Relaxed structures from a DFT study of iPrOH adsorbed on bare Cu2O(111)

They can include metastable forms and reference structures, such as a clean host or a free molecule. Learned potentials proposed many of the starting structures, and made any amorphous part.

A slab (C3Cu64H8O33), relaxed in r2SCAN+rVV10 with the first 48 atoms held:
108
Lattice="11.9648 0 0 -5.9824 10.3618 0 0 0 30" pbc="T T F"
O 3.5 1.739 5
O 9.482 1.739 5
O 0.509 6.92 5
O 6.491 6.92 5
Cu -1.04 2.603 5.627
Cu 4.942 2.603 5.627
Cu -4.031 7.784 5.627
Cu 1.951 7.784 5.627
Cu 3.378 0.077 5.687
Cu 9.361 0.077 5.687
Cu 2.124 2.662 5.716
Cu 8.107 2.662 5.716
Cu 0.387 5.258 5.687
Cu 6.369 5.258 5.687
Cu -0.867 7.843 5.716
Cu 5.116 7.843 5.716
O 0.505 3.472 6.111
O 6.487 3.472 6.111
O -2.486 8.653 6.111
O 3.496 8.653 6.111
Cu -2.011 4.684 6.224
Cu 3.971 4.684 6.224
Cu -5.002 9.865 6.224
Cu 0.98 9.865 6.224
O -0.15 0.395 7.472
O 5.833 0.395 7.472
O -3.141 5.576 7.472
O 2.841 5.576 7.472
Cu 0.05 3.676 7.914
Cu 6.032 3.676 7.914
Cu -2.941 8.857 7.914
Cu 3.041 8.857 7.914
Cu 1.334 1.229 8.211
Cu 4.325 1.218 8.158
Cu 7.316 1.229 8.211
Cu 10.307 1.218 8.158
Cu -1.658 6.41 8.211
Cu 1.334 6.399 8.158
Cu 4.325 6.41 8.211
Cu 7.316 6.399 8.158
Cu 2.772 3.872 8.253
Cu 8.754 3.872 8.253
Cu -0.219 9.053 8.253
Cu 5.763 9.053 8.253
O 2.842 2.11 8.836
O 8.824 2.11 8.836
O -0.149 7.291 8.836
O 5.833 7.291 8.836
O -0.276 3.937 9.729
O 2.744 8.927 9.747
O -3.331 9.109 9.713
O 5.822 3.669 9.762
Cu 1.329 4.685 10.302
Cu 7.26 4.705 10.319
Cu 4.216 9.924 10.29
Cu -0.301 2.234 10.445
Cu -1.763 4.82 10.386
Cu 2.837 7.191 10.389
Cu -3.301 7.405 10.433
Cu -1.793 9.851 10.437
Cu -4.792 10.028 10.39
Cu 5.79 1.951 10.467
Cu 4.345 4.523 10.464
Cu 1.257 9.746 10.48
Cu 8.78 1.871 10.66
Cu 2.662 2.159 10.659
Cu 5.779 7.026 10.663
Cu -0.359 7.311 10.663
O 11.636 0.502 11.046
O 2.875 5.46 11.041
O -3.271 5.67 11.04
O 5.737 0.223 11.156
O 8.839 1.568 12.49
O 2.487 2.271 12.49
Cu 8.463 4.556 12.544
O 5.78 6.708 12.5
O -0.569 7.371 12.502
Cu 5.405 9.652 12.474
Cu 1.802 5.563 12.592
Cu 2.428 0.44 12.783
Cu 4.225 2.856 12.755
Cu -2.121 8.339 12.767
Cu 2.907 10.112 12.838
Cu 10.136 2.816 12.894
Cu 0.947 3.214 12.869
Cu 5.943 4.926 12.95
Cu 4.227 7.608 12.947
Cu 1.157 7.919 12.871
Cu 7.082 7.963 12.871
Cu 5.377 0.339 12.96
Cu 7.306 2.482 12.951
Cu -0.578 5.582 12.956
O -3.621 9.113 13.424
O 2.747 8.447 13.54
O 5.802 3.244 13.619
O -0.569 3.898 13.587
O 5.182 0.857 14.789
H 5.46 1.8 14.771
H -0.328 8.587 15.094
H 1.664 10.097 15.254
H -1.894 9.092 15.762
C -0.815 9.119 15.919
C 5.67 0.176 15.989
H 7.504 1.325 16.041
C 7.176 0.283 16.075
H 5.198 0.702 16.826
H -0.575 8.592 16.844
H 1.546 10.211 17.013

A slab (C3Cu64H8O33), relaxed in r2SCAN+rVV10 with the first 48 atoms held:
108
Lattice="11.9648 0 0 -5.9824 10.3618 0 0 0 30" pbc="T T F"
O 3.5 1.739 5
O 9.482 1.739 5
O 0.509 6.92 5
O 6.491 6.92 5
Cu -1.04 2.603 5.627
Cu 4.942 2.603 5.627
Cu -4.031 7.784 5.627
Cu 1.951 7.784 5.627
Cu 3.378 0.077 5.687
Cu 9.361 0.077 5.687
Cu 2.124 2.662 5.716
Cu 8.107 2.662 5.716
Cu 0.387 5.258 5.687
Cu 6.369 5.258 5.687
Cu -0.867 7.843 5.716
Cu 5.116 7.843 5.716
O 0.505 3.472 6.111
O 6.487 3.472 6.111
O -2.486 8.653 6.111
O 3.496 8.653 6.111
Cu -2.011 4.684 6.224
Cu 3.971 4.684 6.224
Cu -5.002 9.865 6.224
Cu 0.98 9.865 6.224
O -0.15 0.395 7.472
O 5.833 0.395 7.472
O -3.141 5.576 7.472
O 2.841 5.576 7.472
Cu 0.05 3.676 7.914
Cu 6.032 3.676 7.914
Cu -2.941 8.857 7.914
Cu 3.041 8.857 7.914
Cu 1.334 1.229 8.211
Cu 4.325 1.218 8.158
Cu 7.316 1.229 8.211
Cu 10.307 1.218 8.158
Cu -1.658 6.41 8.211
Cu 1.334 6.399 8.158
Cu 4.325 6.41 8.211
Cu 7.316 6.399 8.158
Cu 2.772 3.872 8.253
Cu 8.754 3.872 8.253
Cu -0.219 9.053 8.253
Cu 5.763 9.053 8.253
O 2.842 2.11 8.836
O 8.824 2.11 8.836
O -0.149 7.291 8.836
O 5.833 7.291 8.836
O 5.788 3.92 9.74
O 2.689 8.867 9.734
O -3.216 9.082 9.74
O -0.223 3.734 9.75
Cu -1.693 4.724 10.295
Cu -4.796 9.867 10.322
Cu 1.269 9.908 10.31
Cu -0.282 2.001 10.407
Cu 5.811 2.198 10.427
Cu 7.29 4.8 10.386
Cu -3.159 7.37 10.439
Cu 4.177 9.706 10.448
Cu -1.704 9.959 10.361
Cu 1.271 4.552 10.482
Cu 4.265 4.682 10.475
Cu 2.729 7.16 10.465
Cu 8.746 1.871 10.667
Cu 2.926 2.054 10.666
Cu -0.209 7.001 10.657
Cu 5.893 7.312 10.666
O 5.783 0.457 11.023
O -3.152 5.633 11.039
O 11.614 0.278 11.077
O 2.728 5.45 11.196
O 8.661 1.559 12.501
O 3.065 1.976 12.505
Cu 9.094 4.438 12.48
O -0.3 6.61 12.476
O 5.989 7.359 12.504
Cu -0.012 9.595 12.453
Cu 0.693 0.197 12.658
Cu 4.626 2.952 12.705
Cu 6.058 5.529 12.769
Cu 4.245 7.924 12.772
Cu 1.361 2.572 12.901
Cu 7.352 2.783 12.924
Cu -0.356 4.808 12.885
Cu 1.208 7.576 12.924
Cu -1.613 7.824 12.917
Cu -4.414 8.243 12.914
Cu 2.53 10.113 12.861
Cu 3.091 0.191 12.964
Cu 10.241 2.39 12.976
Cu 3.206 5.256 12.965
O 6.014 3.857 13.491
O 2.669 8.435 13.515
O -0.207 3.146 13.586
O -2.88 8.88 13.63
H 4.644 4.5 14.713
O 3.7 4.766 14.74
H 1.582 6.333 15.199
H 3.824 7.414 15.438
H 1.321 4.664 15.758
C 3.335 5.4 16.009
C 1.84 5.6 15.971
H 5.191 6.503 16.128
C 4.115 6.682 16.196
H 3.598 4.668 16.779
H 1.49 5.988 16.929
H 3.904 7.104 17.181

A slab (C3Cu64H8O33), relaxed in r2SCAN+rVV10 with the first 48 atoms held:
108
Lattice="11.9648 0 0 -5.9824 10.3618 0 0 0 30" pbc="T T F"
O 3.5 1.739 5
O 9.482 1.739 5
O 0.509 6.92 5
O 6.491 6.92 5
Cu -1.04 2.603 5.627
Cu 4.942 2.603 5.627
Cu -4.031 7.784 5.627
Cu 1.951 7.784 5.627
Cu 3.378 0.077 5.687
Cu 9.361 0.077 5.687
Cu 2.124 2.662 5.716
Cu 8.107 2.662 5.716
Cu 0.387 5.258 5.687
Cu 6.369 5.258 5.687
Cu -0.867 7.843 5.716
Cu 5.116 7.843 5.716
O 0.505 3.472 6.111
O 6.487 3.472 6.111
O -2.486 8.653 6.111
O 3.496 8.653 6.111
Cu -2.011 4.684 6.224
Cu 3.971 4.684 6.224
Cu -5.002 9.865 6.224
Cu 0.98 9.865 6.224
O -0.15 0.395 7.472
O 5.833 0.395 7.472
O -3.141 5.576 7.472
O 2.841 5.576 7.472
Cu 0.05 3.676 7.914
Cu 6.032 3.676 7.914
Cu -2.941 8.857 7.914
Cu 3.041 8.857 7.914
Cu 1.334 1.229 8.211
Cu 4.325 1.218 8.158
Cu 7.316 1.229 8.211
Cu 10.307 1.218 8.158
Cu -1.658 6.41 8.211
Cu 1.334 6.399 8.158
Cu 4.325 6.41 8.211
Cu 7.316 6.399 8.158
Cu 2.772 3.872 8.253
Cu 8.754 3.872 8.253
Cu -0.219 9.053 8.253
Cu 5.763 9.053 8.253
O 2.842 2.11 8.836
O 8.824 2.11 8.836
O -0.149 7.291 8.836
O 5.833 7.291 8.836
O -0.271 3.929 9.731
O 2.747 8.932 9.748
O -3.344 9.107 9.709
O 5.831 3.671 9.764
Cu 1.331 4.679 10.309
Cu 7.266 4.707 10.325
Cu 4.222 9.928 10.288
Cu -1.757 4.817 10.385
Cu 2.841 7.195 10.387
Cu -3.305 7.404 10.426
Cu -1.811 9.854 10.433
Cu -4.799 10.027 10.393
Cu 5.79 1.953 10.466
Cu -0.297 2.228 10.453
Cu 4.354 4.527 10.458
Cu 1.254 9.752 10.466
Cu 8.795 1.868 10.659
Cu 2.693 2.166 10.662
Cu 5.762 7.021 10.664
Cu -0.355 7.31 10.663
O 2.881 5.46 11.031
O -3.263 5.673 11.038
O 5.725 0.219 11.137
O 11.638 0.499 11.066
O 8.869 1.567 12.488
O 2.538 2.276 12.495
Cu 8.489 4.565 12.547
O 5.747 6.704 12.502
O -0.57 7.374 12.502
Cu 5.363 9.642 12.482
Cu 1.822 5.601 12.588
Cu 2.454 0.442 12.747
Cu 4.275 2.819 12.804
Cu 7.059 7.958 12.849
Cu -2.125 8.335 12.757
Cu 10.167 2.819 12.886
Cu 0.993 3.225 12.858
Cu 1.144 7.937 12.9
Cu 2.887 10.121 12.887
Cu 5.572 0.298 12.969
Cu 7.346 2.493 12.953
Cu 5.953 4.926 12.957
Cu -0.561 5.584 12.95
Cu 4.197 7.604 12.966
O -3.635 9.112 13.383
O 5.846 3.245 13.642
O -0.53 3.897 13.573
O 2.731 8.457 13.582
O 5.764 0.761 14.805
H 5.671 1.738 14.822
H -0.879 8.553 15.114
H -2.756 10.216 15.345
H 0.725 8.915 15.791
C -0.35 9.034 15.944
C 5.252 0.13 16.022
C 3.764 0.362 16.15
H 3.527 1.429 16.117
H 5.793 0.615 16.841
H -0.636 8.523 16.864
H -2.575 10.329 17.103

A slab (C3Cu64H8O33), relaxed in r2SCAN+rVV10 with the first 48 atoms held:
108
Lattice="11.9648 0 0 -5.9824 10.3618 0 0 0 30" pbc="T T F"
O 3.5 1.739 5
O 9.482 1.739 5
O 0.509 6.92 5
O 6.491 6.92 5
Cu -1.04 2.603 5.627
Cu 4.942 2.603 5.627
Cu -4.031 7.784 5.627
Cu 1.951 7.784 5.627
Cu 3.378 0.077 5.687
Cu 9.361 0.077 5.687
Cu 2.124 2.662 5.716
Cu 8.107 2.662 5.716
Cu 0.387 5.258 5.687
Cu 6.369 5.258 5.687
Cu -0.867 7.843 5.716
Cu 5.116 7.843 5.716
O 0.505 3.472 6.111
O 6.487 3.472 6.111
O -2.486 8.653 6.111
O 3.496 8.653 6.111
Cu -2.011 4.684 6.224
Cu 3.971 4.684 6.224
Cu -5.002 9.865 6.224
Cu 0.98 9.865 6.224
O -0.15 0.395 7.472
O 5.833 0.395 7.472
O -3.141 5.576 7.472
O 2.841 5.576 7.472
Cu 0.05 3.676 7.914
Cu 6.032 3.676 7.914
Cu -2.941 8.857 7.914
Cu 3.041 8.857 7.914
Cu 1.334 1.229 8.211
Cu 4.325 1.218 8.158
Cu 7.316 1.229 8.211
Cu 10.307 1.218 8.158
Cu -1.658 6.41 8.211
Cu 1.334 6.399 8.158
Cu 4.325 6.41 8.211
Cu 7.316 6.399 8.158
Cu 2.772 3.872 8.253
Cu 8.754 3.872 8.253
Cu -0.219 9.053 8.253
Cu 5.763 9.053 8.253
O 2.842 2.11 8.836
O 8.824 2.11 8.836
O -0.149 7.291 8.836
O 5.833 7.291 8.836
O -0.242 3.755 9.74
O 5.746 3.79 9.745
O -3.255 8.954 9.731
O 2.736 8.982 9.74
Cu 1.254 4.707 10.299
Cu 7.274 4.663 10.342
Cu -4.752 9.897 10.28
Cu -1.739 9.888 10.264
Cu -0.226 2.04 10.45
Cu 5.725 2.07 10.443
Cu -1.726 4.602 10.447
Cu 4.26 4.699 10.357
Cu -3.217 7.226 10.403
Cu 2.768 7.257 10.432
Cu 4.229 9.846 10.43
Cu 1.257 9.882 10.417
Cu 2.763 1.768 10.668
Cu 8.716 1.978 10.658
Cu -0.149 7.045 10.669
Cu 5.741 7.06 10.669
O 5.714 0.344 11.092
O 11.716 0.32 11.123
O 2.761 5.522 11.063
O 8.765 5.508 11.091
Cu 2.627 4.078 12.294
O 2.727 1.133 12.448
Cu -0.58 9.337 12.365
Cu 6.162 9.369 12.427
O 8.621 1.881 12.494
O -0.068 6.619 12.484
O 5.635 6.681 12.497
Cu 8.664 0.056 12.758
Cu 10.283 2.633 12.772
Cu 0.071 4.802 12.806
Cu 8.15 4.823 12.757
Cu 1.334 7.775 12.805
Cu 4.211 7.816 12.801
Cu 1.293 2.19 12.94
Cu 4.106 2.26 12.937
Cu 7.006 2.635 12.924
Cu 5.584 4.893 12.944
Cu -3.223 9.697 12.927
Cu -1.661 7.345 13.037
Cu 7.258 7.351 13.042
O 2.761 8.726 13.359
O -0.114 3.146 13.534
O 5.454 3.227 13.625
O -3.181 8.049 13.694
H 8.72 4.664 14.409
H -0.959 4.144 15.009
H 9.394 2.466 15.359
O -1.429 4.9 15.407
C 9.168 4.613 15.479
H -3.246 6.681 15.845
H 7.809 3.004 15.936
C 8.88 3.211 15.973
H 7.404 5.56 16.253
C 8.485 5.704 16.267
H 9.228 3.108 17.004
H -3.133 5.673 17.303

A slab (C3Cu64H8O33), relaxed in r2SCAN+rVV10 with the first 48 atoms held:
108
Lattice="11.9648 0 0 -5.9824 10.3618 0 0 0 30" pbc="T T F"
O 3.5 1.739 5
O 9.482 1.739 5
O 0.509 6.92 5
O 6.491 6.92 5
Cu -1.04 2.603 5.627
Cu 4.942 2.603 5.627
Cu -4.031 7.784 5.627
Cu 1.951 7.784 5.627
Cu 3.378 0.077 5.687
Cu 9.361 0.077 5.687
Cu 2.124 2.662 5.716
Cu 8.107 2.662 5.716
Cu 0.387 5.258 5.687
Cu 6.369 5.258 5.687
Cu -0.867 7.843 5.716
Cu 5.116 7.843 5.716
O 0.505 3.472 6.111
O 6.487 3.472 6.111
O -2.486 8.653 6.111
O 3.496 8.653 6.111
Cu -2.011 4.684 6.224
Cu 3.971 4.684 6.224
Cu -5.002 9.865 6.224
Cu 0.98 9.865 6.224
O -0.15 0.395 7.472
O 5.833 0.395 7.472
O -3.141 5.576 7.472
O 2.841 5.576 7.472
Cu 0.05 3.676 7.914
Cu 6.032 3.676 7.914
Cu -2.941 8.857 7.914
Cu 3.041 8.857 7.914
Cu 1.334 1.229 8.211
Cu 4.325 1.218 8.158
Cu 7.316 1.229 8.211
Cu 10.307 1.218 8.158
Cu -1.658 6.41 8.211
Cu 1.334 6.399 8.158
Cu 4.325 6.41 8.211
Cu 7.316 6.399 8.158
Cu 2.772 3.872 8.253
Cu 8.754 3.872 8.253
Cu -0.219 9.053 8.253
Cu 5.763 9.053 8.253
O 2.842 2.11 8.836
O 8.824 2.11 8.836
O -0.149 7.291 8.836
O 5.833 7.291 8.836
O -0.267 3.913 9.733
O 2.716 8.923 9.742
O -3.282 9.099 9.728
O 5.787 3.674 9.751
Cu 1.329 4.688 10.299
Cu 7.232 4.708 10.295
Cu 4.204 9.899 10.28
Cu -0.297 2.202 10.43
Cu -1.763 4.793 10.374
Cu 2.808 7.193 10.398
Cu -3.275 7.382 10.423
Cu -4.77 9.994 10.379
Cu 5.783 1.966 10.478
Cu 4.319 4.537 10.462
Cu 1.239 9.74 10.502
Cu -1.75 9.852 10.465
Cu 8.759 1.843 10.661
Cu 2.659 2.139 10.659
Cu 5.806 7.046 10.667
Cu -0.347 7.244 10.659
O 11.643 0.461 11.014
O 8.689 5.641 11.021
O 2.86 5.471 11.068
O 5.758 0.258 11.216
O 8.789 1.466 12.484
O 2.464 2.193 12.49
Cu 8.471 4.439 12.464
O 5.836 6.727 12.5
O -0.549 7.199 12.495
Cu 5.428 9.631 12.462
Cu 1.803 5.388 12.637
Cu 2.371 0.358 12.744
Cu -2.106 8.177 12.711
Cu 4.204 2.755 12.801
Cu 1.175 7.782 12.846
Cu 2.9 10.018 12.847
Cu 7.266 2.411 12.933
Cu 10.096 2.686 12.926
Cu 0.914 3.089 12.914
Cu 5.949 4.919 12.876
Cu 4.265 7.584 12.95
Cu 7.134 7.958 12.937
Cu 5.199 0.165 12.972
Cu -0.586 5.417 12.966
O 5.792 3.244 13.53
O 2.746 8.35 13.535
O -3.512 9.057 13.499
O -0.606 3.749 13.639
H -2.253 9.803 14.683
O -1.439 10.35 14.761
H 7.223 0.018 15.04
H 0.13 8.141 15.163
H 6.43 1.454 15.736
C 6.615 0.387 15.875
C -0.664 9.983 15.947
H -1.44 7.961 15.976
C -0.48 8.483 16.006
H 7.188 0.242 16.791
H -1.26 10.329 16.798
H 0.031 8.203 16.928

A slab (C3Cu64H8O33), relaxed in r2SCAN+rVV10 with the first 48 atoms held:
108
Lattice="11.9648 0 0 -5.9824 10.3618 0 0 0 30" pbc="T T F"
O 3.5 1.739 5
O 9.482 1.739 5
O 0.509 6.92 5
O 6.491 6.92 5
Cu -1.04 2.603 5.627
Cu 4.942 2.603 5.627
Cu -4.031 7.784 5.627
Cu 1.951 7.784 5.627
Cu 3.378 0.077 5.687
Cu 9.361 0.077 5.687
Cu 2.124 2.662 5.716
Cu 8.107 2.662 5.716
Cu 0.387 5.258 5.687
Cu 6.369 5.258 5.687
Cu -0.867 7.843 5.716
Cu 5.116 7.843 5.716
O 0.505 3.472 6.111
O 6.487 3.472 6.111
O -2.486 8.653 6.111
O 3.496 8.653 6.111
Cu -2.011 4.684 6.224
Cu 3.971 4.684 6.224
Cu -5.002 9.865 6.224
Cu 0.98 9.865 6.224
O -0.15 0.395 7.472
O 5.833 0.395 7.472
O -3.141 5.576 7.472
O 2.841 5.576 7.472
Cu 0.05 3.676 7.914
Cu 6.032 3.676 7.914
Cu -2.941 8.857 7.914
Cu 3.041 8.857 7.914
Cu 1.334 1.229 8.211
Cu 4.325 1.218 8.158
Cu 7.316 1.229 8.211
Cu 10.307 1.218 8.158
Cu -1.658 6.41 8.211
Cu 1.334 6.399 8.158
Cu 4.325 6.41 8.211
Cu 7.316 6.399 8.158
Cu 2.772 3.872 8.253
Cu 8.754 3.872 8.253
Cu -0.219 9.053 8.253
Cu 5.763 9.053 8.253
O 2.842 2.11 8.836
O 8.824 2.11 8.836
O -0.149 7.291 8.836
O 5.833 7.291 8.836
O 5.706 3.745 9.743
O -0.288 3.922 9.727
O -3.257 9.079 9.736
O 2.794 8.863 9.75
Cu 7.202 4.714 10.277
Cu -1.666 9.863 10.302
Cu 4.238 9.893 10.3
Cu 5.798 2.015 10.399
Cu -0.287 2.201 10.414
Cu -1.776 4.808 10.39
Cu -3.284 7.368 10.437
Cu -4.752 9.969 10.368
Cu 4.228 4.569 10.493
Cu 1.241 4.676 10.469
Cu 2.788 7.155 10.475
Cu 1.325 9.724 10.462
Cu 8.779 1.878 10.668
Cu 2.646 2.05 10.66
Cu 5.778 7.011 10.658
Cu -0.32 7.317 10.659
O 11.682 0.461 11.012
O 8.657 5.63 11.031
O 5.845 0.292 11.068
O 2.768 5.449 11.215
O 8.794 1.574 12.504
O 2.421 1.986 12.493
Cu 8.358 4.453 12.481
O 5.81 6.624 12.48
O -0.489 7.377 12.493
Cu 5.523 9.615 12.456
Cu 4.788 0.219 12.637
Cu 0.863 2.963 12.693
Cu -0.569 5.545 12.752
Cu 1.258 7.939 12.765
Cu 4.121 2.589 12.902
Cu 10.104 2.797 12.927
Cu 5.849 4.823 12.889
Cu 4.301 7.592 12.913
Cu 7.119 7.84 12.929
Cu -2.05 8.259 12.909
Cu 2.97 10.127 12.857
Cu 2.397 0.204 12.965
Cu 7.211 2.404 12.969
Cu 2.264 5.282 12.982
O -0.52 3.874 13.485
O 2.837 8.447 13.505
O 5.693 3.159 13.579
O -3.577 8.896 13.639
H 0.805 4.49 14.675
O 1.734 4.806 14.754
H 3.621 6.653 15.276
H 1.253 7.437 15.341
H 4.049 5.027 15.867
C 1.956 5.52 16.013
C 3.416 5.898 16.043
H -0.024 6.392 16.007
C 1.018 6.702 16.116
H 1.74 4.787 16.798
H 3.672 6.327 17.012
H 1.13 7.184 17.089

A slab (C3Cu64H8O33), relaxed in r2SCAN+rVV10 with the first 48 atoms held:
108
Lattice="11.9648 0 0 -5.9824 10.3618 0 0 0 30" pbc="T T F"
O 3.5 1.739 5
O 9.482 1.739 5
O 0.509 6.92 5
O 6.491 6.92 5
Cu -1.04 2.603 5.627
Cu 4.942 2.603 5.627
Cu -4.031 7.784 5.627
Cu 1.951 7.784 5.627
Cu 3.378 0.077 5.687
Cu 9.361 0.077 5.687
Cu 2.124 2.662 5.716
Cu 8.107 2.662 5.716
Cu 0.387 5.258 5.687
Cu 6.369 5.258 5.687
Cu -0.867 7.843 5.716
Cu 5.116 7.843 5.716
O 0.505 3.472 6.111
O 6.487 3.472 6.111
O -2.486 8.653 6.111
O 3.496 8.653 6.111
Cu -2.011 4.684 6.224
Cu 3.971 4.684 6.224
Cu -5.002 9.865 6.224
Cu 0.98 9.865 6.224
O -0.15 0.395 7.472
O 5.833 0.395 7.472
O -3.141 5.576 7.472
O 2.841 5.576 7.472
Cu 0.05 3.676 7.914
Cu 6.032 3.676 7.914
Cu -2.941 8.857 7.914
Cu 3.041 8.857 7.914
Cu 1.334 1.229 8.211
Cu 4.325 1.218 8.158
Cu 7.316 1.229 8.211
Cu 10.307 1.218 8.158
Cu -1.658 6.41 8.211
Cu 1.334 6.399 8.158
Cu 4.325 6.41 8.211
Cu 7.316 6.399 8.158
Cu 2.772 3.872 8.253
Cu 8.754 3.872 8.253
Cu -0.219 9.053 8.253
Cu 5.763 9.053 8.253
O 2.842 2.11 8.836
O 8.824 2.11 8.836
O -0.149 7.291 8.836
O 5.833 7.291 8.836
O -0.272 3.93 9.731
O 2.747 8.932 9.748
O -3.344 9.109 9.709
O 5.83 3.671 9.764
Cu 1.33 4.679 10.308
Cu 7.265 4.708 10.325
Cu 4.222 9.928 10.288
Cu -1.758 4.818 10.384
Cu 2.84 7.195 10.387
Cu -3.306 7.405 10.426
Cu -1.81 9.854 10.433
Cu -4.799 10.028 10.394
Cu 5.789 1.953 10.466
Cu -0.298 2.229 10.453
Cu 4.353 4.527 10.459
Cu 1.254 9.752 10.467
Cu 8.794 1.868 10.659
Cu 2.691 2.167 10.662
Cu 5.759 7.023 10.664
Cu -0.355 7.312 10.663
O 2.879 5.46 11.031
O -3.264 5.674 11.038
O 5.725 0.22 11.139
O 11.637 0.499 11.065
O 8.869 1.569 12.488
O 2.534 2.279 12.495
Cu 8.488 4.567 12.547
O 5.742 6.708 12.503
O -0.573 7.378 12.502
Cu 5.358 9.647 12.484
Cu 1.818 5.607 12.585
Cu 2.451 0.444 12.745
Cu 4.273 2.824 12.794
Cu 7.055 7.961 12.85
Cu -2.129 8.339 12.755
Cu 10.166 2.822 12.886
Cu 0.991 3.229 12.856
Cu 1.14 7.941 12.905
Cu 2.884 10.124 12.89
Cu 5.553 0.302 12.969
Cu 7.345 2.493 12.952
Cu 5.951 4.93 12.953
Cu -0.564 5.588 12.951
Cu 4.192 7.608 12.968
O -3.639 9.115 13.383
O 5.845 3.248 13.636
O -0.532 3.902 13.572
O 2.727 8.46 13.586
O 5.732 0.773 14.805
H 5.652 1.751 14.813
H -0.999 8.587 15.117
H -2.817 10.302 15.336
H 0.618 8.9 15.791
C -0.452 9.053 15.945
C 5.195 0.159 16.02
C 3.714 0.439 16.14
H 3.51 1.512 16.1
H 5.745 0.629 16.842
H -0.752 8.553 16.867
H 3.342 0.061 17.094
